Relaxed structures: Pmmn Ag3Sn(001) on Pm-3m Sc3InN(100)

4 cells of Ag3Sn(001) on 6 of Sc3InN(100), with [010] along [011]; the film is strained by +4.6% and −0.9% in the plane and −2.4% along its normal. The learned potential PET-MAD placed the film on the substrate, for up to three pairs of terminations. DFT then relaxed up to 6 Å on each side of the interface, with the rest of the substrate held and the rest of the film rigid, and the same atoms of each slab alone.

The interface (72 Ag, 18 In, 18 N, 54 Sc and 24 Sn atoms), relaxed in r2SCAN+rVV10:
186
Lattice="4.453 4.453 0 -13.3591 13.3591 0 0 0 40.32" pbc="T T F"
Sc -2.225 2.226 6.739
Sc 2.228 2.226 6.739
Sc -6.678 6.679 6.739
Sc -2.225 6.679 6.739
Sc -11.131 11.132 6.739
Sc -6.678 11.132 6.739
In -0.001 4.449 6.826
In -4.454 8.902 6.826
In -0.001 8.902 6.826
In -8.907 13.355 6.826
In -4.454 13.355 6.826
In -8.907 17.808 6.826
Sc 0.002 2.224 8.906
Sc -2.224 4.449 8.908
Sc 2.229 4.449 8.908
Sc -4.451 6.677 8.906
N -2.227 6.675 8.92
Sc 0.002 6.677 8.906
N 2.226 6.675 8.92
Sc -6.677 8.902 8.908
Sc -2.224 8.902 8.908
Sc -8.904 11.13 8.906
N -6.68 11.128 8.92
Sc -4.451 11.13 8.906
N -2.227 11.128 8.92
Sc -11.13 13.355 8.908
Sc -6.677 13.355 8.908
N -11.133 15.581 8.92
Sc -8.904 15.583 8.906
N -6.68 15.581 8.92
Sc -2.224 2.228 11.131
Sc 2.229 2.228 11.131
Sc -6.677 6.681 11.131
Sc -2.224 6.681 11.131
Sc -11.13 11.134 11.131
Sc -6.677 11.134 11.131
In 0 4.45 11.168
In -4.453 8.903 11.168
In 0 8.903 11.168
In -8.906 13.356 11.168
In -4.453 13.356 11.168
In -8.906 17.809 11.168
N -2.227 2.226 13.353
Sc 0 2.227 13.353
N 2.227 2.227 13.353
Sc -2.226 4.453 13.353
Sc 2.227 4.453 13.353
N -6.679 6.679 13.353
Sc -4.453 6.679 13.353
N -2.227 6.679 13.353
Sc 0 6.679 13.353
Sc -6.679 8.906 13.353
Sc -2.227 8.906 13.353
N -11.133 11.133 13.353
Sc -8.906 11.133 13.353
N -6.68 11.133 13.353
Sc -4.453 11.133 13.353
Sc -11.133 13.359 13.353
Sc -6.679 13.359 13.353
Sc -8.906 15.586 13.353
Sc -2.227 6.679 15.528
In -0.005 0.005 15.602
Sc -2.198 2.198 15.602
Sc 2.2 2.252 15.604
In 0.003 4.45 15.595
In -4.453 4.453 15.578
Sc -6.708 6.708 15.602
In -8.901 8.901 15.603
In -4.457 8.909 15.595
Sc -11.133 11.133 15.553
Sc -6.654 11.107 15.604
In -8.906 13.359 15.613
N -2.227 6.679 17.591
N -11.133 11.133 17.621
N 2.176 2.277 17.696
N -6.67 6.669 17.727
N 2.216 6.689 17.727
N -6.63 11.082 17.697
Sc -2.247 4.485 17.844
Sc -4.421 6.659 17.843
Sc -0.033 6.699 17.843
Sc -2.207 8.873 17.843
Sc -8.924 11.126 17.899
Sc -11.14 13.342 17.899
Sc -6.673 13.377 17.899
Sc -8.889 15.593 17.899
Sc -0.008 2.227 18.066
Sc 2.225 4.461 18.066
Sc -6.679 8.898 18.067
Sc -4.445 11.132 18.067
Ag -9.208 9.208 20.015
Ag -13.056 13.057 20.016
Sn -0.392 4.846 20.098
Sn -4.059 8.514 20.098
Ag -2.659 2.664 20.278
Ag -6.237 6.244 20.278
Sn -7.304 11.758 20.424
Sn -10.502 14.956 20.425
Ag -3.415 5.488 20.695
Ag -1.016 7.887 20.681
Ag -10.148 12.112 20.806
Ag -7.659 14.601 20.807
Ag 0.077 2.262 21.092
Ag 2.192 4.378 21.092
Ag -6.644 8.979 21.093
Ag -4.523 11.098 21.093
Ag -1.678 3.988 22.631
Ag 0.464 6.134 22.627
Ag -4.915 7.226 22.631
Ag -2.769 9.367 22.626
Ag -8.408 10.548 22.734
Ag -6.094 12.862 22.735
Ag -11.715 13.853 22.733
Ag -9.4 16.169 22.733
Ag -8.905 13.358 23.32
Sn -4.452 4.452 23.393
Ag -2.225 6.678 23.43
Sn -1.134 1.135 23.452
Sn -7.768 7.769 23.454
Sn -11.131 11.131 23.488
Ag 1.107 3.348 23.568
Ag -5.554 10.01 23.567
Ag -2.781 2.784 25.246
Ag -6.12 6.123 25.246
Ag -9.46 9.463 25.246
Ag -12.8 12.803 25.246
Sn -0.555 5.009 25.256
Sn -3.894 8.349 25.256
Sn -7.234 11.689 25.256
Sn -10.574 15.028 25.256
Ag 0.002 2.226 26.042
Ag 2.226 4.453 26.043
Ag -3.338 5.566 26.042
Ag -1.113 7.793 26.043
Ag -6.678 8.905 26.042
Ag -4.453 11.133 26.043
Ag -10.017 12.245 26.042
Ag -7.793 14.473 26.043
Ag -1.668 3.898 27.732
Ag 0.56 6.121 27.732
Ag -5.008 7.237 27.732
Ag -2.78 9.461 27.732
Ag -8.348 10.577 27.732
Ag -6.119 12.801 27.732
Ag -11.687 13.917 27.732
Ag -9.459 16.14 27.732
Sn -1.113 1.112 28.517
Ag 1.115 3.338 28.528
Sn -4.452 4.452 28.517
Ag -2.225 6.678 28.528
Sn -7.792 7.792 28.517
Ag -5.565 10.017 28.528
Sn -11.132 11.131 28.517
Ag -8.904 13.357 28.528
Ag -2.783 2.785 30.304
Sn -0.558 5.009 30.3
Ag -6.122 6.125 30.304
Sn -3.898 8.349 30.3
Ag -9.462 9.465 30.304
Sn -7.237 11.689 30.3
Ag -12.802 12.805 30.304
Sn -10.577 15.028 30.3
Ag -0.035 2.192 31.043
Ag 2.26 4.487 31.041
Ag -3.375 5.532 31.043
Ag -1.08 7.827 31.041
Ag -6.715 8.872 31.043
Ag -4.42 11.167 31.041
Ag -10.055 12.211 31.043
Ag -7.76 14.506 31.041
Ag -1.704 3.864 32.814
Ag 0.588 6.157 32.81
Ag -5.044 7.204 32.814
Ag -2.752 9.496 32.81
Ag -8.384 10.544 32.814
Ag -6.091 12.836 32.81
Ag -11.723 13.884 32.814
Ag -9.431 16.176 32.81
Ag 1.112 3.341 33.359
Ag -2.227 6.681 33.359
Ag -5.567 10.021 33.359
Ag -8.907 13.361 33.359
Sn -1.118 1.117 33.622
Sn -4.458 4.457 33.622
Sn -7.797 7.797 33.622
Sn -11.137 11.137 33.622

The strained slab of Pmmn Ag3Sn(001) alone (72 Ag and 24 Sn atoms), relaxed in r2SCAN+rVV10:
96
Lattice="4.453 4.453 0 -13.3591 13.3591 0 0 0 26.88" pbc="T T F"
Sn -0.557 5.007 6.738
Sn -3.896 8.348 6.737
Sn -7.236 11.687 6.738
Sn -10.576 15.025 6.738
Ag 1.67 7.233 6.995
Ag -1.672 10.572 6.995
Ag -5.011 13.912 6.994
Ag -8.349 17.254 6.995
Ag 0.054 2.279 7.514
Ag 2.171 4.396 7.514
Ag -3.287 5.618 7.513
Ag -1.167 7.736 7.514
Ag -6.626 8.957 7.513
Ag -4.507 11.076 7.515
Ag -9.965 12.297 7.514
Ag -7.847 14.416 7.514
Ag -1.625 3.938 9.285
Ag 0.512 6.075 9.286
Ag -4.964 7.278 9.284
Ag -2.828 9.414 9.287
Ag -8.304 10.618 9.285
Ag -6.167 12.755 9.287
Ag -11.643 13.958 9.286
Ag -9.507 16.095 9.285
Ag 1.115 3.336 10.047
Sn 3.341 5.563 9.955
Ag -2.226 6.675 10.046
Sn 0.001 8.903 9.955
Ag -5.566 10.015 10.046
Sn -3.339 12.243 9.955
Ag -8.905 13.356 10.046
Sn -6.679 15.583 9.955
Ag -2.781 2.78 11.801
Sn -0.554 5.006 11.811
Ag -6.12 6.12 11.801
Sn -3.894 8.346 11.811
Ag -9.46 9.46 11.801
Sn -7.234 11.685 11.811
Ag -12.8 12.8 11.801
Sn -10.574 15.025 11.811
Ag 0.002 2.223 12.596
Ag 2.227 4.45 12.597
Ag -3.338 5.562 12.596
Ag -1.113 7.79 12.597
Ag -6.677 8.902 12.596
Ag -4.453 11.129 12.597
Ag -10.017 12.242 12.596
Ag -7.793 14.469 12.597
Ag -1.668 3.894 14.286
Ag 0.56 6.118 14.287
Ag -5.008 7.234 14.286
Ag -2.779 9.458 14.287
Ag -8.347 10.574 14.286
Ag -6.119 12.797 14.287
Ag -11.687 13.914 14.286
Ag -9.459 16.137 14.287
Ag 1.115 3.334 15.082
Sn 3.341 5.562 15.071
Ag -2.225 6.674 15.082
Sn 0.001 8.902 15.071
Ag -5.564 10.014 15.082
Sn -3.339 12.241 15.071
Ag -8.904 13.354 15.082
Sn -6.679 15.581 15.071
Ag -2.782 2.782 16.858
Sn -0.558 5.006 16.855
Ag -6.122 6.122 16.858
Sn -3.897 8.346 16.855
Ag -9.462 9.462 16.858
Sn -7.237 11.685 16.855
Ag -12.802 12.801 16.858
Sn -10.577 15.025 16.855
Ag -0.035 2.189 17.598
Ag 2.26 4.484 17.595
Ag -3.375 5.529 17.598
Ag -1.08 7.824 17.595
Ag -6.715 8.868 17.598
Ag -4.42 11.163 17.595
Ag -10.055 12.208 17.598
Ag -7.759 14.503 17.595
Ag -1.704 3.861 19.368
Ag 0.588 6.153 19.365
Ag -5.044 7.201 19.368
Ag -2.751 9.493 19.365
Ag -8.383 10.541 19.368
Ag -6.091 12.833 19.365
Ag -11.723 13.88 19.368
Ag -9.431 16.173 19.365
Ag 1.113 3.338 19.914
Ag -2.227 6.678 19.914
Ag -5.567 10.018 19.914
Ag -8.907 13.357 19.914
Sn 3.335 5.567 20.176
Sn -0.004 8.907 20.176
Sn -3.344 12.247 20.176
Sn -6.684 15.586 20.176

The interface (72 Ag, 18 In, 18 N, 54 Sc and 24 Sn atoms), relaxed in r2SCAN+rVV10:
186
Lattice="4.453 4.453 0 -13.3591 13.3591 0 0 0 40.32" pbc="T T F"
Sc -0.001 2.221 6.801
Sc -2.226 4.449 6.801
Sc 2.227 4.449 6.801
Sc -4.454 6.674 6.801
Sc -0.001 6.674 6.801
Sc -6.679 8.902 6.801
Sc -2.226 8.902 6.801
Sc -8.907 11.127 6.801
Sc -4.454 11.127 6.801
Sc -11.132 13.355 6.801
Sc -6.679 13.355 6.801
Sc -8.907 15.58 6.801
N -2.227 6.672 6.908
N 2.226 6.672 6.908
N -6.68 11.125 6.908
N -2.227 11.125 6.908
N -11.133 15.578 6.908
N -6.68 15.578 6.908
Sc -2.224 2.228 9.091
Sc 2.229 2.228 9.091
In -4.451 4.45 9.065
In 0.002 4.45 9.065
Sc -6.677 6.681 9.091
Sc -2.224 6.681 9.091
In -8.904 8.903 9.065
In -4.451 8.903 9.065
Sc -11.13 11.134 9.091
Sc -6.677 11.134 9.091
In -13.357 13.356 9.065
In -8.904 13.356 9.065
N -2.227 2.226 11.312
Sc 0 2.227 11.312
N 2.227 2.227 11.312
Sc -2.226 4.453 11.312
Sc 2.227 4.453 11.312
N -6.679 6.679 11.312
Sc -4.453 6.679 11.312
N -2.227 6.679 11.312
Sc 0 6.679 11.312
Sc -6.679 8.906 11.312
Sc -2.227 8.906 11.312
N -11.133 11.133 11.312
Sc -8.906 11.133 11.312
N -6.68 11.133 11.312
Sc -4.453 11.133 11.312
Sc -11.133 13.359 11.312
Sc -6.679 13.359 11.312
Sc -8.906 15.586 11.312
In 0.007 0.006 13.515
Sc -2.232 2.239 13.541
Sc 2.232 2.231 13.531
In -0.002 4.464 13.526
Sc -2.221 6.667 13.542
In -4.458 8.9 13.515
In 0.003 8.895 13.526
Sc -11.12 11.127 13.542
Sc -6.691 11.138 13.541
Sc -2.231 11.128 13.531
In -8.895 13.357 13.526
In -4.463 13.362 13.526
Sc 0.009 2.248 15.732
N 2.238 2.237 15.727
Sc 2.235 4.467 15.72
Sc -4.46 6.656 15.734
Sc -6.701 8.898 15.733
Sc -2.234 8.892 15.723
Sc -4.466 11.125 15.721
N -2.236 11.122 15.727
Sc -11.108 13.367 15.735
Sc -8.891 15.593 15.724
N -2.224 2.237 15.754
Sc -2.226 4.453 15.795
N -2.228 6.668 15.757
Sc 0 6.679 15.798
N -11.12 11.135 15.757
Sc -8.905 11.133 15.796
N -6.689 11.131 15.755
Sc -6.678 13.36 15.799
In 0.001 0.002 17.73
In -4.454 8.906 17.73
In 0.055 4.462 17.887
In -0.05 8.894 17.891
In -4.461 13.306 17.888
In -8.892 13.411 17.892
Sc -2.133 2.159 18.018
Sc 2.237 2.24 17.976
Sc -2.319 6.746 18.024
Sc -6.611 11.04 18.019
Sc -2.238 11.123 17.976
Sc -11.197 11.226 18.024
Ag 0.011 6.668 19.986
Ag -6.667 13.35 19.988
Sn -2.21 4.441 20.122
Sn -8.891 11.118 20.123
Ag -3.452 9.865 20.284
Ag -9.859 16.81 20.286
Sn -5.464 7.859 20.352
Sn -12.31 14.373 20.352
Ag 0.718 3.924 20.704
Ag -0.674 9.407 20.717
Ag -3.922 12.646 20.708
Ag -9.405 14.033 20.72
Ag -1.696 1.718 20.987
Ag -2.727 7.151 20.997
Ag -6.17 10.603 20.987
Ag -11.599 11.636 20.997
Ag -3.354 3.359 22.606
Ag -1.056 5.513 22.603
Ag -9.963 9.966 22.606
Ag -2.264 11.061 22.646
Ag -7.807 12.265 22.607
Ag -11.06 15.624 22.647
Ag -4.462 8.862 22.776
Ag -13.311 13.373 22.776
Ag -0.484 2.825 23.399
Sn 1.664 5.006 23.396
Ag -3.933 6.046 23.406
Sn -1.625 8.318 23.397
Ag -7.274 9.393 23.399
Sn -5.004 11.698 23.395
Ag -10.496 12.841 23.407
Sn -8.315 14.989 23.396
Sn -2.206 4.437 25.213
Ag 0.021 6.665 25.203
Sn -5.546 7.777 25.213
Ag -3.319 10.004 25.203
Sn -8.886 11.117 25.213
Ag -6.659 13.344 25.203
Sn -12.225 14.456 25.213
Ag -9.998 16.684 25.203
Ag -1.65 1.654 25.999
Ag 0.575 3.881 26
Ag -4.989 4.994 25.999
Ag -2.765 7.221 26
Ag -8.329 8.333 25.999
Ag -6.105 10.561 26
Ag -11.669 11.673 25.999
Ag -9.444 13.9 26
Ag -3.32 3.326 27.689
Ag -1.091 5.549 27.689
Ag -6.659 6.665 27.689
Ag -4.431 8.889 27.689
Ag -9.999 10.005 27.689
Ag -7.771 12.229 27.689
Ag -13.339 13.345 27.689
Ag -11.111 15.568 27.689
Ag -0.537 2.766 28.485
Sn 1.689 4.993 28.473
Ag -3.876 6.106 28.485
Sn -1.651 8.333 28.473
Ag -7.216 9.445 28.485
Sn -4.991 11.673 28.473
Ag -10.556 12.785 28.485
Sn -8.331 15.012 28.473
Sn -2.209 4.437 30.257
Ag 0.019 6.666 30.26
Sn -5.549 7.777 30.257
Ag -3.321 10.006 30.26
Sn -8.889 11.117 30.257
Ag -6.661 13.346 30.26
Sn -12.229 14.456 30.257
Ag -10.001 16.686 30.26
Ag 0.608 3.915 30.998
Ag 2.766 6.073 31
Ag -2.732 7.255 30.998
Ag -0.574 9.413 31
Ag -6.071 10.595 30.998
Ag -3.913 12.753 31
Ag -9.411 13.934 30.998
Ag -7.253 16.093 31
Ag -1.063 5.585 32.767
Ag 1.097 7.745 32.77
Ag -4.403 8.924 32.767
Ag -2.242 11.085 32.77
Ag -7.743 12.264 32.767
Ag -5.582 14.425 32.77
Ag -11.083 15.604 32.767
Ag -8.922 17.765 32.77
Ag -0.539 2.769 33.316
Ag -3.879 6.109 33.316
Ag -7.219 9.449 33.316
Ag -10.558 12.789 33.316
Sn 1.684 4.998 33.578
Sn -1.656 8.338 33.578
Sn -4.996 11.678 33.578
Sn -8.336 15.017 33.578
